Relaxed structures from a DFT study of Ti substituting for Co at the coincidence interface of Si-terminated CoSi2(111) with Ta-terminated WC-type TaN(0001)

They can include metastable forms and reference structures, such as a clean host or a free molecule. Learned potentials proposed many of the starting structures, and made any amorphous part.

A periodic cell (Co34N36Si70Ta48Ti), relaxed in r2SCAN with the first 45 atoms held:
189
Lattice="9.3964 3.255 0 -7.5171 6.51 0 -0.1639 0.9145 26.5371" pbc="T T T"
Si 1.687 0.742 0.128
Si -0.131 4.011 0.103
Si 3.576 4.045 0.129
Si 7.318 3.988 0.099
Si -3.946 4.058 0.101
Si -2.024 7.272 0.135
Si 1.707 7.274 0.096
N 1.868 2.199 21.622
N -0.972 2.737 21.575
N 6.531 3.838 21.599
N 3.727 4.382 21.619
N 0.939 4.903 21.608
N -1.88 5.462 21.583
N -4.708 6.033 21.604
N 5.61 6.568 21.572
N -2.832 8.194 21.626
N 2.803 7.103 21.67
N -0.011 7.632 21.677
N 1.852 9.805 21.669
Ta 0.573 3.221 23.025
Ta 5.259 4.99 23.018
Ta -3.072 6.56 23.031
Ta -2.212 3.837 23.082
Ta 8.086 4.396 23.073
Ta 2.438 5.461 23.113
Ta -0.325 5.97 23.085
Ta -5.94 7.055 23.11
Ta 4.397 7.661 23.074
Ta -1.253 8.77 23.114
Ta 3.425 2.756 23.169
Ta 1.547 8.18 23.328
Si 5.187 3.729 25.204
Si 1.699 3.808 25.207
Si 3.328 7.011 25.234
Si -0.369 7.232 25.238
Si -4.138 7.261 25.209
Si 1.672 10.322 25.232
Si -2.219 3.852 25.54
Co -0.35 2.758 25.626
Co -2.204 6.015 25.647
Co 5.301 6.028 25.629
Co -5.937 5.936 25.697
Co 1.456 6.027 25.702
Co -0.284 9.345 25.703
Co 3.421 2.764 26.134
Si -0.19 1.849 1.562
Si -5.821 5.106 1.573
Si -2.052 5.115 1.567
Si 1.689 5.116 1.577
Si 5.449 5.123 1.564
Si -0.176 8.375 1.578
Si 3.57 1.863 1.784
Co -3.935 4.032 2.33
Co -0.189 4.02 2.33
Co 7.326 4.036 2.332
Co 1.696 7.286 2.336
Co 1.658 0.754 2.365
Co 3.574 4.07 2.369
Co -2.032 7.269 2.37
Si -2.068 2.946 3.125
Si 1.68 2.947 3.131
Si 5.459 2.955 3.133
Si -3.945 6.192 3.127
Si -0.163 6.181 3.119
Si 3.577 6.231 3.124
Si 1.665 9.447 3.137
Si -3.955 4.046 4.639
Si -0.208 4.034 4.638
Si 7.312 4.046 4.642
Si 1.68 7.303 4.645
Si 1.667 0.785 4.659
Si 3.551 4.045 4.664
Si -2.083 7.306 4.664
Co 1.667 2.949 5.407
Co -2.088 2.954 5.416
Co 5.435 2.97 5.416
Co -3.967 6.221 5.403
Co -0.202 6.211 5.392
Co 3.564 6.218 5.401
Co 1.667 9.477 5.423
Si -2.084 5.133 6.145
Si 1.675 5.129 6.132
Si -0.214 1.881 6.19
Si 3.551 1.88 6.169
Si 5.432 5.133 6.2
Si -0.208 8.379 6.156
Si 3.553 8.386 6.151
Si -2.135 2.982 7.699
Si 1.646 2.96 7.686
Si 5.426 2.989 7.69
Si -3.971 6.249 7.677
Si -0.213 6.212 7.676
Si 3.559 6.208 7.677
Si 1.661 9.492 7.704
Co -2.112 5.149 8.434
Co 1.685 5.127 8.404
Co -0.229 8.392 8.446
Co 3.573 8.371 8.446
Co -0.272 1.93 8.523
Co 3.553 1.917 8.475
Co 5.407 5.137 8.544
Si -5.869 7.309 9.095
Si -2.116 7.324 9.239
Si 1.672 7.303 9.161
Si -3.969 4.049 9.275
Si -0.218 4.114 9.29
Si 3.537 4.051 9.274
Si 7.281 4.054 9.271
Si 1.735 5.141 10.609
Si -2.204 5.211 10.623
Si -0.242 8.425 10.623
Si 3.484 1.879 10.724
Si 3.554 8.374 10.691
Si -0.288 1.93 10.768
Si 5.398 5.131 10.805
Co -5.941 7.302 11.305
Co 1.708 7.253 11.46
Co 7.171 3.912 11.738
Co -2.179 7.252 11.665
Co -3.833 4.025 11.807
Co 3.453 4.117 11.806
Ti -0.241 4.595 12.107
Si -2.014 2.751 12.224
Si 5.229 2.929 12.152
Si -4.257 6.248 12.243
Si 3.613 6.327 12.182
Si 1.716 9.505 12.202
Si 1.668 2.775 12.276
Si -0.14 7.116 12.524
Ta 5.32 4.944 14.147
Ta 3.451 2.771 14.327
Ta 8.119 4.356 14.331
Ta 2.45 5.449 14.321
Ta -5.952 7.108 14.268
Ta 4.398 7.661 14.348
Ta -2.197 3.877 14.436
Ta -3.08 6.563 14.429
Ta 1.564 8.134 14.382
Ta -1.238 8.704 14.37
Ta 0.587 3.279 14.479
Ta -0.345 5.942 14.57
N 1.89 2.203 15.827
N 6.563 3.85 15.781
N 3.745 4.383 15.758
N -4.701 6.022 15.811
N 5.603 6.549 15.799
N 2.816 7.071 15.823
N 1.872 9.794 15.8
N -0.972 2.737 15.869
N 0.937 4.899 15.916
N -1.903 5.455 15.943
N 0.002 7.641 15.893
N -2.817 8.19 15.851
Ta 5.306 4.921 17.226
Ta 3.439 2.753 17.264
Ta 0.618 3.281 17.308
Ta -2.216 3.825 17.299
Ta 8.129 4.373 17.266
Ta 2.501 5.463 17.276
Ta -0.321 6.008 17.348
Ta -3.15 6.555 17.299
Ta -5.962 7.088 17.26
Ta 4.365 7.633 17.264
Ta 1.56 8.177 17.295
Ta -1.263 8.726 17.284
N 1.875 2.199 18.727
N -0.96 2.739 18.731
N 6.558 3.84 18.711
N 3.745 4.38 18.714
N 0.938 4.919 18.747
N -1.896 5.463 18.748
N -4.72 6.009 18.722
N 5.611 6.546 18.711
N 2.804 7.094 18.74
N -2.832 8.187 18.733
N 1.865 9.8 18.734
N -0.005 7.646 18.758
Ta 3.43 2.755 20.188
Ta 0.615 3.288 20.174
Ta -2.212 3.835 20.168
Ta 8.12 4.37 20.177
Ta 5.302 4.922 20.151
Ta 2.494 5.468 20.192
Ta -0.319 6.009 20.201
Ta -3.149 6.557 20.174
Ta -5.971 7.092 20.187
Ta 4.362 7.644 20.176
Ta 1.551 8.179 20.238
Ta -1.268 8.721 20.194

A periodic cell (Co34N36Si70Ta48Ti), relaxed in r2SCAN with the first 45 atoms held:
189
Lattice="9.3964 3.255 0 -7.5171 6.51 0 -0.1639 0.9145 26.5371" pbc="T T T"
Si 1.687 0.742 0.128
Si -0.131 4.011 0.103
Si 3.576 4.045 0.129
Si 7.318 3.988 0.099
Si -3.946 4.058 0.101
Si -2.024 7.272 0.135
Si 1.707 7.274 0.096
N 1.868 2.199 21.622
N -0.972 2.737 21.575
N 6.531 3.838 21.599
N 3.727 4.382 21.619
N 0.939 4.903 21.608
N -1.88 5.462 21.583
N -4.708 6.033 21.604
N 5.61 6.568 21.572
N -2.832 8.194 21.626
N 2.803 7.103 21.67
N -0.011 7.632 21.677
N 1.852 9.805 21.669
Ta 0.573 3.221 23.025
Ta 5.259 4.99 23.018
Ta -3.072 6.56 23.031
Ta -2.212 3.837 23.082
Ta 8.086 4.396 23.073
Ta 2.438 5.461 23.113
Ta -0.325 5.97 23.085
Ta -5.94 7.055 23.11
Ta 4.397 7.661 23.074
Ta -1.253 8.77 23.114
Ta 3.425 2.756 23.169
Ta 1.547 8.18 23.328
Si 5.187 3.729 25.204
Si 1.699 3.808 25.207
Si 3.328 7.011 25.234
Si -0.369 7.232 25.238
Si -4.138 7.261 25.209
Si 1.672 10.322 25.232
Si -2.219 3.852 25.54
Co -0.35 2.758 25.626
Co -2.204 6.015 25.647
Co 5.301 6.028 25.629
Co -5.937 5.936 25.697
Co 1.456 6.027 25.702
Co -0.284 9.345 25.703
Co 3.421 2.764 26.134
Si -0.159 1.816 1.563
Si -5.789 5.076 1.576
Si -2.017 5.082 1.57
Si 1.722 5.081 1.582
Si 5.481 5.088 1.567
Si -0.142 8.34 1.578
Si 3.617 1.817 1.787
Co -3.899 3.993 2.329
Co -0.147 3.98 2.336
Co 7.363 3.995 2.334
Co 1.737 7.245 2.34
Co 1.694 0.72 2.367
Co 3.615 4.025 2.377
Co -1.984 7.227 2.376
Si -2.024 2.901 3.117
Si 1.73 2.901 3.148
Si -3.9 6.149 3.122
Si -0.114 6.135 3.137
Si 3.623 6.182 3.131
Si 1.71 9.399 3.14
Si 5.508 2.906 3.153
Si 7.394 3.948 4.645
Si -3.877 3.958 4.637
Si -0.113 3.95 4.647
Si 3.647 3.946 4.681
Si -5.773 7.213 4.663
Si -1.983 7.215 4.669
Si 1.768 7.208 4.652
Co -2 2.856 5.4
Co 1.767 2.864 5.438
Co 5.538 2.862 5.447
Co -3.879 6.139 5.389
Co -0.096 6.121 5.419
Co 3.655 6.116 5.415
Co 1.748 9.37 5.426
Si -1.991 5.038 6.102
Si 3.649 8.293 6.139
Si -0.118 1.775 6.17
Si 3.658 1.78 6.195
Si 1.779 5.034 6.19
Si 5.531 5.025 6.209
Si -0.106 8.274 6.222
Si -1.993 2.797 7.677
Si 1.797 2.835 7.717
Si 5.588 2.845 7.735
Si -3.819 6.116 7.664
Si -0.076 6.077 7.706
Si 3.685 6.069 7.699
Si 1.781 9.326 7.714
Co -1.97 4.955 8.356
Co 3.716 8.241 8.415
Co -0.134 1.742 8.484
Co 3.727 1.764 8.515
Co 1.823 5.003 8.5
Co 5.554 4.996 8.553
Co -0.078 8.219 8.553
Si -5.718 7.172 9.076
Si -3.836 3.909 9.234
Si -0.068 3.923 9.201
Si 3.687 3.914 9.307
Si 7.418 3.867 9.325
Si -1.948 7.1 9.31
Si 1.854 7.184 9.26
Si -1.966 4.873 10.522
Si 3.778 8.327 10.645
Si -0.154 1.808 10.723
Si 1.866 5.016 10.73
Si 3.694 1.755 10.769
Si 5.585 5.021 10.81
Si -0.011 8.168 10.819
Co -5.79 7.273 11.279
Co -0.153 4.038 11.562
Co 2.053 7.296 11.595
Co 7.311 3.799 11.781
Co -3.654 4.017 11.807
Co 3.644 4.036 11.784
Si 3.852 6.194 12.139
Ti -1.895 6.739 12.123
Si -1.842 2.684 12.244
Si 1.755 2.798 12.19
Si 5.366 2.784 12.164
Si 1.886 9.504 12.222
Si 0.476 6.092 12.303
Si -4.311 6.153 12.384
Ta 5.324 4.931 14.151
Ta 3.428 2.801 14.307
Ta 2.449 5.494 14.29
Ta -5.984 7.14 14.29
Ta 4.344 7.666 14.337
Ta 0.538 3.353 14.367
Ta -2.242 3.928 14.384
Ta 8.119 4.38 14.352
Ta 1.522 8.151 14.378
Ta -1.245 8.703 14.421
Ta -0.401 6.033 14.53
Ta -3.176 6.598 14.534
N 3.74 4.4 15.742
N 1.844 2.249 15.787
N -0.993 2.773 15.827
N 6.551 3.87 15.794
N 5.593 6.577 15.785
N 2.78 7.094 15.822
N 1.852 9.811 15.809
N 0.919 4.934 15.862
N -1.935 5.491 15.934
N -4.763 6.022 15.854
N -0.025 7.647 15.915
N -2.839 8.221 15.882
Ta 5.292 4.942 17.222
Ta 3.415 2.776 17.258
Ta 0.597 3.307 17.27
Ta -2.231 3.846 17.283
Ta 8.113 4.396 17.263
Ta 2.482 5.477 17.259
Ta -0.338 6.019 17.335
Ta -3.175 6.572 17.325
Ta -5.989 7.111 17.265
Ta 4.344 7.645 17.265
Ta 1.54 8.193 17.298
Ta -1.281 8.745 17.301
N 1.856 2.219 18.718
N -0.969 2.756 18.718
N 6.547 3.857 18.712
N 3.731 4.393 18.707
N 0.926 4.928 18.731
N -1.906 5.472 18.747
N -4.74 6.018 18.729
N 5.602 6.559 18.708
N 2.789 7.103 18.737
N -2.848 8.204 18.741
N 1.852 9.814 18.735
N -0.018 7.653 18.76
Ta 5.294 4.929 20.15
Ta 3.421 2.763 20.187
Ta 0.607 3.296 20.164
Ta -2.218 3.841 20.164
Ta 8.114 4.379 20.174
Ta 2.486 5.474 20.186
Ta -0.324 6.014 20.198
Ta -3.156 6.563 20.179
Ta -5.979 7.1 20.188
Ta 4.355 7.648 20.177
Ta 1.545 8.185 20.238
Ta -1.275 8.728 20.198

A periodic cell (Co34N36Si70Ta48Ti), relaxed in r2SCAN with the first 45 atoms held:
189
Lattice="9.3964 3.255 0 -7.5171 6.51 0 -0.1639 0.9145 26.5371" pbc="T T T"
Si 1.687 0.742 0.128
Si -0.131 4.011 0.103
Si 3.576 4.045 0.129
Si 7.318 3.988 0.099
Si -3.946 4.058 0.101
Si -2.024 7.272 0.135
Si 1.707 7.274 0.096
N 1.868 2.199 21.622
N -0.972 2.737 21.575
N 6.531 3.838 21.599
N 3.727 4.382 21.619
N 0.939 4.903 21.608
N -1.88 5.462 21.583
N -4.708 6.033 21.604
N 5.61 6.568 21.572
N -2.832 8.194 21.626
N 2.803 7.103 21.67
N -0.011 7.632 21.677
N 1.852 9.805 21.669
Ta 0.573 3.221 23.025
Ta 5.259 4.99 23.018
Ta -3.072 6.56 23.031
Ta -2.212 3.837 23.082
Ta 8.086 4.396 23.073
Ta 2.438 5.461 23.113
Ta -0.325 5.97 23.085
Ta -5.94 7.055 23.11
Ta 4.397 7.661 23.074
Ta -1.253 8.77 23.114
Ta 3.425 2.756 23.169
Ta 1.547 8.18 23.328
Si 5.187 3.729 25.204
Si 1.699 3.808 25.207
Si 3.328 7.011 25.234
Si -0.369 7.232 25.238
Si -4.138 7.261 25.209
Si 1.672 10.322 25.232
Si -2.219 3.852 25.54
Co -0.35 2.758 25.626
Co -2.204 6.015 25.647
Co 5.301 6.028 25.629
Co -5.937 5.936 25.697
Co 1.456 6.027 25.702
Co -0.284 9.345 25.703
Co 3.421 2.764 26.134
Si -0.225 1.814 1.56
Si -2.09 5.081 1.569
Si 1.655 5.08 1.577
Si 5.413 5.089 1.565
Si -0.211 8.339 1.579
Si 3.54 8.325 1.574
Si 3.521 1.814 1.783
Co -3.98 3.99 2.333
Co -0.231 3.978 2.329
Co 7.284 3.995 2.328
Co 1.654 7.24 2.333
Co 1.611 0.71 2.368
Co 3.531 4.025 2.366
Co -2.079 7.226 2.37
Si -2.119 2.897 3.118
Si 1.63 2.899 3.126
Si 5.408 2.906 3.122
Si -4 6.141 3.138
Si -0.214 6.133 3.115
Si 3.525 6.178 3.132
Si 1.615 9.393 3.127
Si -0.304 3.941 4.637
Si -4.055 3.953 4.643
Si 7.225 3.95 4.636
Si 1.59 7.203 4.641
Si 3.457 3.957 4.662
Si -5.941 7.2 4.66
Si -2.184 7.204 4.665
Co -2.192 2.856 5.407
Co 1.568 2.857 5.402
Co 5.337 2.872 5.398
Co -4.077 6.113 5.423
Co -0.302 6.109 5.389
Co 3.462 6.121 5.419
Co 1.578 9.366 5.403
Si 3.448 1.779 6.148
Si -2.189 5.026 6.141
Si -0.309 8.277 6.128
Si -0.318 1.767 6.159
Si 1.566 5.027 6.151
Si 5.323 5.026 6.197
Si 3.438 8.275 6.193
Si -2.268 2.823 7.688
Si 1.488 2.827 7.677
Si 5.271 2.854 7.671
Si 3.401 6.045 7.698
Si -4.145 6.082 7.702
Si -0.362 6.088 7.674
Si 1.522 9.328 7.681
Co 3.385 1.784 8.441
Co -2.258 4.985 8.43
Co 1.508 4.983 8.441
Co -0.382 8.272 8.398
Co -0.412 1.732 8.469
Co 5.269 4.984 8.543
Co 3.36 8.183 8.526
Si -6.007 7.158 9.091
Si -0.39 3.887 9.224
Si -2.27 7.17 9.157
Si -4.145 3.888 9.265
Si 3.376 3.915 9.28
Si 7.134 3.9 9.268
Si 1.436 7.132 9.294
Si -2.321 4.932 10.601
Si 1.463 4.858 10.636
Si -0.478 8.294 10.594
Si -0.397 1.678 10.722
Si 3.334 1.74 10.687
Si 5.238 4.952 10.807
Si 3.336 8.145 10.768
Co -6.032 7.077 11.301
Co -2.292 7.204 11.462
Co -0.36 3.858 11.621
Co -4.024 3.832 11.747
Co 7.069 3.757 11.809
Co 3.29 4.01 11.803
Ti 0.911 6.847 12.116
Si -2.18 2.637 12.16
Si 1.551 2.568 12.242
Si 5.067 2.802 12.18
Si -4.268 6.082 12.194
Si 3.427 6.215 12.211
Si 1.617 9.409 12.288
Si -1.321 5.636 12.538
Ta 5.33 4.945 14.137
Ta 3.445 2.791 14.339
Ta 8.143 4.407 14.338
Ta -5.938 7.129 14.261
Ta 4.437 7.668 14.328
Ta -1.187 8.707 14.333
Ta 0.6 3.363 14.428
Ta -2.168 3.892 14.373
Ta 2.498 5.479 14.425
Ta -3.066 6.605 14.387
Ta 1.621 8.195 14.485
Ta -0.211 6.049 14.573
N 1.882 2.236 15.805
N 6.589 3.856 15.763
N 3.786 4.384 15.794
N -4.675 6.042 15.797
N 5.64 6.567 15.776
N -2.788 8.221 15.826
N 1.891 9.849 15.834
N -0.943 2.775 15.851
N 0.975 4.934 15.942
N -1.869 5.496 15.891
N 2.856 7.103 15.873
N 0.037 7.676 15.925
Ta 5.334 4.938 17.224
Ta 3.458 2.769 17.263
Ta 0.635 3.305 17.298
Ta -2.191 3.854 17.275
Ta 8.147 4.401 17.266
Ta 2.53 5.481 17.307
Ta -0.303 6.029 17.349
Ta -3.126 6.575 17.28
Ta -5.941 7.115 17.259
Ta 4.396 7.655 17.265
Ta 1.584 8.204 17.328
Ta -1.245 8.746 17.28
N 1.886 2.216 18.725
N -0.946 2.758 18.724
N 6.572 3.854 18.711
N 3.765 4.388 18.719
N -1.884 5.477 18.737
N -4.701 6.024 18.717
N 5.633 6.562 18.705
N -2.818 8.2 18.729
N 1.881 9.824 18.741
N 0.95 4.931 18.752
N 2.823 7.11 18.753
N 0.005 7.66 18.767
Ta 3.437 2.761 20.188
Ta 0.621 3.296 20.172
Ta -2.204 3.844 20.162
Ta 8.128 4.379 20.176
Ta 5.312 4.93 20.151
Ta 2.502 5.475 20.199
Ta -0.312 6.016 20.202
Ta -3.141 6.565 20.169
Ta -5.962 7.101 20.187
Ta 4.374 7.653 20.177
Ta 1.559 8.188 20.245
Ta -1.262 8.729 20.194

A periodic cell (Co34N36Si70Ta48Ti), relaxed in r2SCAN with the first 45 atoms held:
189
Lattice="9.3964 3.255 0 -7.5171 6.51 0 -0.1639 0.9145 26.5371" pbc="T T T"
Si 1.687 0.742 0.128
Si -0.131 4.011 0.103
Si 3.576 4.045 0.129
Si 7.318 3.988 0.099
Si -3.946 4.058 0.101
Si -2.024 7.272 0.135
Si 1.707 7.274 0.096
N 1.868 2.199 21.622
N -0.972 2.737 21.575
N 6.531 3.838 21.599
N 3.727 4.382 21.619
N 0.939 4.903 21.608
N -1.88 5.462 21.583
N -4.708 6.033 21.604
N 5.61 6.568 21.572
N -2.832 8.194 21.626
N 2.803 7.103 21.67
N -0.011 7.632 21.677
N 1.852 9.805 21.669
Ta 0.573 3.221 23.025
Ta 5.259 4.99 23.018
Ta -3.072 6.56 23.031
Ta -2.212 3.837 23.082
Ta 8.086 4.396 23.073
Ta 2.438 5.461 23.113
Ta -0.325 5.97 23.085
Ta -5.94 7.055 23.11
Ta 4.397 7.661 23.074
Ta -1.253 8.77 23.114
Ta 3.425 2.756 23.169
Ta 1.547 8.18 23.328
Si 5.187 3.729 25.204
Si 1.699 3.808 25.207
Si 3.328 7.011 25.234
Si -0.369 7.232 25.238
Si -4.138 7.261 25.209
Si 1.672 10.322 25.232
Si -2.219 3.852 25.54
Co -0.35 2.758 25.626
Co -2.204 6.015 25.647
Co 5.301 6.028 25.629
Co -5.937 5.936 25.697
Co 1.456 6.027 25.702
Co -0.284 9.345 25.703
Co 3.421 2.764 26.134
Si -0.168 1.882 1.562
Si -5.8 5.14 1.571
Si -2.031 5.149 1.568
Si 1.711 5.151 1.576
Si 5.468 5.158 1.561
Si -0.156 8.408 1.575
Si 3.605 1.909 1.784
Co -3.913 4.076 2.325
Co -0.163 4.061 2.33
Co 7.35 4.076 2.328
Co 1.72 7.327 2.332
Co 1.689 0.799 2.359
Co 3.598 4.113 2.37
Co -2.003 7.309 2.372
Si -2.042 2.995 3.11
Si 1.712 2.998 3.129
Si 5.488 3.004 3.135
Si -3.914 6.243 3.125
Si -0.131 6.23 3.121
Si 3.604 6.278 3.127
Si 1.695 9.495 3.126
Si -3.91 4.134 4.628
Si -0.146 4.131 4.638
Si 7.366 4.131 4.635
Si 1.735 7.388 4.637
Si 1.724 0.878 4.655
Si 3.611 4.139 4.662
Si -2.024 7.396 4.665
Co -2.034 3.052 5.388
Co 1.734 3.051 5.407
Co 5.494 3.063 5.419
Co -3.91 6.316 5.401
Co -0.134 6.314 5.403
Co 3.612 6.314 5.401
Co 1.725 9.561 5.407
Si -0.157 1.977 6.136
Si -5.783 5.231 6.139
Si -2.022 5.23 6.12
Si 3.614 1.983 6.174
Si 1.742 5.23 6.165
Si 5.491 5.242 6.176
Si -0.146 8.492 6.178
Si -2.058 3.131 7.668
Si 1.74 3.107 7.683
Si 5.503 3.139 7.691
Si -3.857 6.394 7.676
Si -0.095 6.379 7.678
Si 3.615 6.354 7.679
Si 1.735 9.618 7.688
Co -0.19 2.059 8.428
Co -5.713 5.277 8.425
Co -1.971 5.32 8.394
Co 3.649 2.067 8.493
Co 1.761 5.266 8.473
Co 5.47 5.304 8.497
Co -0.155 8.552 8.498
Si 1.733 0.951 9.074
Si 1.772 7.462 9.12
Si -0.105 4.224 9.229
Si 7.342 4.22 9.235
Si -2.02 7.488 9.249
Si -3.821 4.232 9.268
Si 3.597 4.208 9.293
Si -0.186 2.063 10.618
Si -1.838 5.427 10.572
Si 3.574 2.039 10.744
Si -5.611 5.279 10.681
Si 1.747 5.344 10.744
Si 5.371 5.281 10.741
Si -0.188 8.614 10.747
Co 1.613 0.981 11.283
Co 1.832 7.61 11.338
Co 7.213 4.243 11.625
Co -0.153 4.374 11.687
Co 3.529 4.246 11.799
Co -2.107 7.346 11.852
Ti -3.374 4.185 12.034
Si 1.684 3.043 12.171
Si 5.353 3.082 12.167
Si 3.632 6.498 12.185
Si 0.091 6.669 12.17
Si 1.727 9.716 12.228
Si -4.29 6.523 12.279
Si -1.349 2.766 12.557
Ta 5.317 4.894 14.231
Ta 3.434 2.741 14.273
Ta 2.463 5.412 14.308
Ta -5.975 7.11 14.297
Ta 1.555 8.083 14.315
Ta 0.547 3.275 14.438
Ta 8.116 4.299 14.423
Ta -0.384 5.923 14.442
Ta -3.112 6.496 14.443
Ta 4.372 7.62 14.401
Ta -1.24 8.64 14.36
Ta -2.236 3.833 14.542
N 1.868 2.194 15.811
N 6.531 3.804 15.82
N 3.736 4.353 15.755
N -4.726 6.001 15.838
N 2.792 7.041 15.818
N -0.009 7.588 15.85
N -2.822 8.166 15.834
N 1.866 9.755 15.816
N -0.967 2.697 15.901
N 0.914 4.888 15.879
N -1.92 5.443 15.941
N 5.59 6.518 15.863
Ta 3.427 2.733 17.251
Ta 0.609 3.267 17.298
Ta -2.224 3.807 17.329
Ta 8.119 4.345 17.291
Ta 5.293 4.895 17.251
Ta 2.485 5.44 17.267
Ta -0.33 5.987 17.313
Ta -3.163 6.541 17.303
Ta -5.974 7.071 17.266
Ta 4.35 7.613 17.283
Ta 1.546 8.15 17.28
Ta -1.273 8.7 17.278
N 1.867 2.189 18.725
N -0.961 2.725 18.741
N 6.548 3.818 18.723
N 3.733 4.362 18.715
N 0.927 4.908 18.735
N -1.898 5.456 18.747
N -4.728 5.998 18.729
N 5.601 6.532 18.729
N 2.79 7.079 18.738
N -0.013 7.625 18.747
N -2.841 8.176 18.729
N 1.859 9.78 18.738
Ta 3.425 2.747 20.186
Ta 0.612 3.282 20.172
Ta -2.215 3.829 20.174
Ta 8.117 4.361 20.183
Ta 5.296 4.913 20.159
Ta 2.488 5.46 20.189
Ta -0.322 6.002 20.194
Ta -3.152 6.551 20.175
Ta -5.975 7.085 20.189
Ta 4.356 7.637 20.182
Ta 1.546 8.17 20.234
Ta -1.272 8.711 20.192

A periodic cell (Co34N36Si70Ta48Ti), relaxed in r2SCAN with the first 45 atoms held:
189
Lattice="9.3964 3.255 0 -7.5171 6.51 0 -0.1639 0.9145 26.5371" pbc="T T T"
Si 1.687 0.742 0.128
Si -0.131 4.011 0.103
Si 3.576 4.045 0.129
Si 7.318 3.988 0.099
Si -3.946 4.058 0.101
Si -2.024 7.272 0.135
Si 1.707 7.274 0.096
N 1.868 2.199 21.622
N -0.972 2.737 21.575
N 6.531 3.838 21.599
N 3.727 4.382 21.619
N 0.939 4.903 21.608
N -1.88 5.462 21.583
N -4.708 6.033 21.604
N 5.61 6.568 21.572
N -2.832 8.194 21.626
N 2.803 7.103 21.67
N -0.011 7.632 21.677
N 1.852 9.805 21.669
Ta 0.573 3.221 23.025
Ta 5.259 4.99 23.018
Ta -3.072 6.56 23.031
Ta -2.212 3.837 23.082
Ta 8.086 4.396 23.073
Ta 2.438 5.461 23.113
Ta -0.325 5.97 23.085
Ta -5.94 7.055 23.11
Ta 4.397 7.661 23.074
Ta -1.253 8.77 23.114
Ta 3.425 2.756 23.169
Ta 1.547 8.18 23.328
Si 5.187 3.729 25.204
Si 1.699 3.808 25.207
Si 3.328 7.011 25.234
Si -0.369 7.232 25.238
Si -4.138 7.261 25.209
Si 1.672 10.322 25.232
Si -2.219 3.852 25.54
Co -0.35 2.758 25.626
Co -2.204 6.015 25.647
Co 5.301 6.028 25.629
Co -5.937 5.936 25.697
Co 1.456 6.027 25.702
Co -0.284 9.345 25.703
Co 3.421 2.764 26.134
Si -0.152 1.774 1.559
Si -2.011 5.038 1.564
Si 1.725 5.039 1.574
Si 5.491 5.044 1.562
Si -0.136 8.296 1.574
Si 3.613 8.287 1.575
Si 3.62 1.756 1.783
Co -3.89 3.941 2.326
Co -0.14 3.931 2.327
Co 7.377 3.945 2.325
Co 1.74 7.194 2.334
Co 3.618 3.973 2.359
Co -5.816 7.175 2.364
Co -1.979 7.174 2.371
Si -2.011 2.844 3.117
Si 1.736 2.842 3.129
Si 5.516 2.851 3.114
Si -3.893 6.085 3.118
Si -0.11 6.077 3.121
Si 3.63 6.127 3.11
Si 1.722 9.338 3.136
Si -3.852 3.836 4.631
Si -0.103 3.829 4.629
Si 7.418 3.843 4.627
Si 1.779 7.102 4.642
Si 3.653 3.832 4.655
Si -5.752 7.089 4.654
Si -1.974 7.082 4.66
Co -1.967 2.736 5.402
Co 1.773 2.736 5.41
Co 5.552 2.747 5.385
Co -3.867 5.998 5.389
Co -0.085 5.982 5.401
Co 3.668 5.999 5.386
Co 1.775 9.262 5.428
Si 3.675 1.653 6.125
Si -1.978 4.902 6.137
Si -0.097 8.152 6.138
Si -0.094 1.648 6.192
Si 1.802 4.902 6.156
Si 5.551 4.901 6.152
Si 3.665 8.152 6.16
Si -1.947 2.661 7.675
Si 1.833 2.66 7.671
Si 5.599 2.672 7.651
Si -3.83 5.903 7.66
Si -0.066 5.889 7.663
Si 3.722 5.897 7.661
Si 1.807 9.149 7.698
Co -1.979 4.813 8.436
Co -0.064 8.022 8.429
Co -3.767 8.092 8.41
Co -0.065 1.561 8.54
Co 1.862 4.825 8.467
Co 5.602 4.837 8.467
Co 3.702 8.02 8.475
Si -0.077 3.778 9.03
Si -5.668 6.96 9.037
Si 7.401 3.644 9.224
Si 3.751 3.733 9.219
Si -1.946 6.918 9.235
Si -3.811 3.741 9.263
Si 1.843 6.949 9.25
Si -0.042 7.735 10.614
Si -3.817 8.021 10.584
Si -1.872 4.661 10.704
Si 1.955 4.747 10.724
Si 5.613 4.892 10.709
Si 3.701 8.036 10.728
Si -0.372 1.194 10.781
Co 0.124 3.355 11.183
Co -5.725 7.06 11.24
Co 3.88 3.731 11.642
Co -1.788 6.723 11.682
Co -3.738 3.727 11.772
Co 1.78 6.938 11.822
Ti 7.051 3.204 12.025
Si -1.796 2.528 12.218
Si 0.087 5.311 12.166
Si -3.998 5.944 12.189
Si 3.761 5.927 12.173
Si 1.951 2.535 12.261
Si 2.09 9.233 12.277
Si -2.646 8.529 12.567
Ta 5.277 4.963 14.244
Ta 0.516 3.376 14.299
Ta 2.415 5.509 14.343
Ta -5.945 7.135 14.276
Ta 4.346 7.673 14.281
Ta 3.378 2.841 14.442
Ta -2.263 3.935 14.358
Ta 8.106 4.425 14.404
Ta -0.383 6.121 14.435
Ta -3.129 6.652 14.448
Ta 1.483 8.209 14.439
Ta -1.252 8.774 14.539
N 1.82 2.261 15.809
N -1 2.814 15.818
N 3.729 4.454 15.828
N 0.879 4.967 15.836
N -4.739 6.046 15.809
N 5.592 6.597 15.774
N 2.78 7.114 15.83
N 1.859 9.846 15.834
N 6.544 3.906 15.864
N -1.919 5.518 15.89
N -0.023 7.694 15.943
N -2.87 8.242 15.91
Ta 3.402 2.797 17.297
Ta 0.587 3.332 17.261
Ta -2.233 3.876 17.269
Ta 8.113 4.423 17.283
Ta 5.287 4.968 17.258
Ta 2.472 5.502 17.275
Ta -0.347 6.043 17.313
Ta -3.174 6.589 17.303
Ta -5.988 7.128 17.262
Ta 4.346 7.67 17.253
Ta 1.545 8.216 17.316
Ta -1.288 8.766 17.34
N 1.846 2.232 18.726
N -0.971 2.779 18.718
N 6.547 3.875 18.735
N 3.724 4.413 18.729
N 0.914 4.945 18.729
N -1.907 5.488 18.735
N -4.736 6.033 18.721
N 5.601 6.581 18.711
N 2.792 7.12 18.741
N 1.854 9.83 18.744
N -0.018 7.662 18.768
N -2.855 8.209 18.753
Ta 3.417 2.769 20.197
Ta 0.604 3.305 20.163
Ta -2.219 3.852 20.16
Ta 8.115 4.388 20.181
Ta 5.293 4.94 20.161
Ta 2.482 5.484 20.191
Ta -0.327 6.021 20.195
Ta -3.157 6.568 20.175
Ta -5.979 7.106 20.189
Ta 4.356 7.658 20.175
Ta 1.544 8.192 20.243
Ta -1.276 8.734 20.207
